Relaxed point defects in La6BO6N3 (Cmcm)

Each is one defect in a periodic cell, named by the atoms that it adds and removes. Nearby atoms may have rearranged, and its site needn't be the most stable one. Unless it was free, the lattice is the bulk crystal's, which may come from another functional.

One N vacancy (B6La36N17O36), relaxed in r2SCAN:
95
Lattice="0 0 10.9689 -11.0128 0 0 16.5192 -12.5049 0" pbc="T T T"
O 5.506 -12.487 0.002
O 9.185 -12.491 0.005
O 12.841 -12.491 0.005
La 1.867 -7.818 0.711
La 9.146 -7.818 0.711
La -5.506 -1.696 0.732
La -1.845 -1.667 0.712
La 1.845 -1.667 0.712
La 5.506 -7.803 0.757
O -1.778 -5.449 1.038
O 1.778 -5.449 1.038
O 5.506 -5.423 1.008
O -3.659 -3.081 1.169
O 3.659 -3.081 1.169
O 0 -3.043 1.186
N 3.659 -9.723 1.471
N 7.354 -9.723 1.471
N 11.013 -9.664 1.477
La 5.506 -11.286 2.742
La 9.166 -11.289 2.742
La 12.86 -11.289 2.742
B 3.659 -8.979 2.742
B 7.354 -8.979 2.742
B 11.013 -9.007 2.742
N 3.66 -7.512 2.742
N 7.352 -7.512 2.742
La -3.663 -4.992 2.742
La 3.663 -4.992 2.742
La 0 -4.828 2.742
O -9.171 -0.3 2.742
O -5.506 -0.29 2.742
O -1.842 -0.3 2.742
N 3.659 -9.723 4.014
N 7.354 -9.723 4.014
N 11.013 -9.664 4.008
O -3.659 -3.081 4.315
O 3.659 -3.081 4.315
O 0 -3.043 4.299
O -1.778 -5.449 4.447
O 1.778 -5.449 4.447
O 5.506 -5.423 4.477
La 5.506 -7.803 4.727
La 1.867 -7.818 4.773
La 9.146 -7.818 4.773
La -5.506 -1.696 4.752
La -1.845 -1.667 4.773
La 1.845 -1.667 4.773
O 5.506 -12.487 5.482
O 9.185 -12.491 5.479
O 12.841 -12.491 5.479
La 3.677 -10.799 6.214
La 7.336 -10.799 6.214
La 11.013 -10.804 6.221
La -3.674 -4.672 6.238
La 0 -4.685 6.239
La 3.674 -4.672 6.238
O 0 -7.067 6.498
O 3.66 -7.061 6.47
O 7.353 -7.061 6.47
O 1.837 -9.417 6.66
O 5.506 -9.403 6.659
O 9.176 -9.417 6.66
N -5.506 -2.763 6.955
N -1.837 -2.764 6.956
N 1.837 -2.764 6.956
O 7.342 -12.181 8.227
O 11.013 -12.171 8.227
O 14.684 -12.181 8.227
La 1.83 -7.503 8.227
La 5.506 -7.508 8.227
La 9.183 -7.503 8.227
N -1.832 -4.977 8.227
N 1.832 -4.977 8.227
N 5.506 -4.975 8.227
B -5.506 -3.505 8.227
B -1.835 -3.508 8.227
B 1.835 -3.508 8.227
La -7.342 -1.201 8.227
La -3.671 -1.201 8.227
La 0 -1.202 8.227
N -5.506 -2.763 9.499
N -1.837 -2.764 9.497
N 1.837 -2.764 9.497
O 1.837 -9.417 9.793
O 5.506 -9.403 9.794
O 9.176 -9.417 9.793
O 0 -7.067 9.955
O 3.66 -7.061 9.983
O 7.353 -7.061 9.983
La 3.677 -10.799 10.239
La 7.336 -10.799 10.239
La 11.013 -10.804 10.232
La -3.674 -4.672 10.215
La 0 -4.685 10.215
La 3.674 -4.672 10.215
